Relaxed crystal structures

Ca5Mg4N6 (C2/m), relaxed in r2SCAN:
{"group": "C2/m", "cell": {"a": 13.738, "b": 3.6, "c": 8.744, "beta": 99.17}, "sites": [["N", "4i", 0.1246, 0.5, 0.4821], ["N", "4i", 0.1824, 0.5, 0.1127], ["N", "4i", 0.4527, 0.5, 0.2035], ["Ca", "4i", 0.1244, 0, 0.2816], ["Mg", "4i", 0.3232, 0.5, 0.0332], ["Ca", "4i", 0.3082, 0.5, 0.3638], ["Mg", "4i", 0.4716, 0, 0.3458], ["Ca", "2b", 0, 0.5, 0]]}

Ca2BeN2 (Ibam), relaxed in r2SCAN:
{"group": "Ibam", "cell": {"a": 9.749, "b": 5.272, "c": 4.749}, "sites": [["Ca", "8j", 0.3559, 0.1786, 0], ["Be", "4a", 0, 0, 0.25], ["N", "8j", 0.0998, 0.1896, 0]]}

Ca2MgN2 (Cmc21), relaxed in r2SCAN:
{"group": "Cmc2_1", "cell": {"a": 3.504, "b": 13.495, "c": 6.239}, "sites": [["Ca", "4a", 0, 0.2938, 0.51], ["Ca", "4a", 0, 0.4511, 0.1683], ["Mg", "4a", 0, 0.0951, 0.3098], ["N", "4a", 0, 0.0506, -0.0231], ["N", "4a", 0, 0.3271, -0.107]]}

Ca2BCN (Cmcm), relaxed in r2SCAN:
{"group": "Cmcm", "cell": {"a": 5.112, "b": 11.09, "c": 5.105}, "sites": [["Ca", "4c", 0, 0.0989, 0.25], ["Ca", "4c", 0, 0.3966, 0.25], ["B", "4c", 0, 0.7324, 0.25], ["C", "4c", 0, 0.8612, 0.25], ["N", "4c", 0, 0.608, 0.25]]}

Ca5Mg4N6 (C2/m), relaxed in r2SCAN:
{"group": "C2/m", "cell": {"a": 6.396, "b": 10.956, "c": 6.134, "beta": 89.26}, "sites": [["Ca", "2a", 0, 0, 0], ["Ca", "4g", 0, 0.3258, 0], ["Ca", "4i", 0.3312, 0, 0.6507], ["Mg", "8j", 0.3363, 0.3308, 0.6446], ["N", "4i", 0.3087, 0, 0.2496], ["N", "8j", 0.3467, 0.3217, 0.2661]]}

Ca5Mg4N6 (P21/c), relaxed in r2SCAN:
{"group": "P2_1/c", "cell": {"a": 6.151, "b": 11.384, "c": 6.232, "beta": 92.34}, "sites": [["Ca", "2a", 0, 0, 0], ["Ca", "4e", -0.0372, 0.3344, 0.0262], ["Ca", "4e", 0.6596, 0.6657, 0.3156], ["Mg", "4e", 0.645, -0.0003, 0.3382], ["Mg", "4e", 0.6318, 0.3376, 0.3449], ["N", "4e", 0.2602, 0.3501, 0.3213], ["N", "4e", 0.2722, 0.9822, 0.3328], ["N", "4e", 0.2614, 0.6697, 0.3204]]}
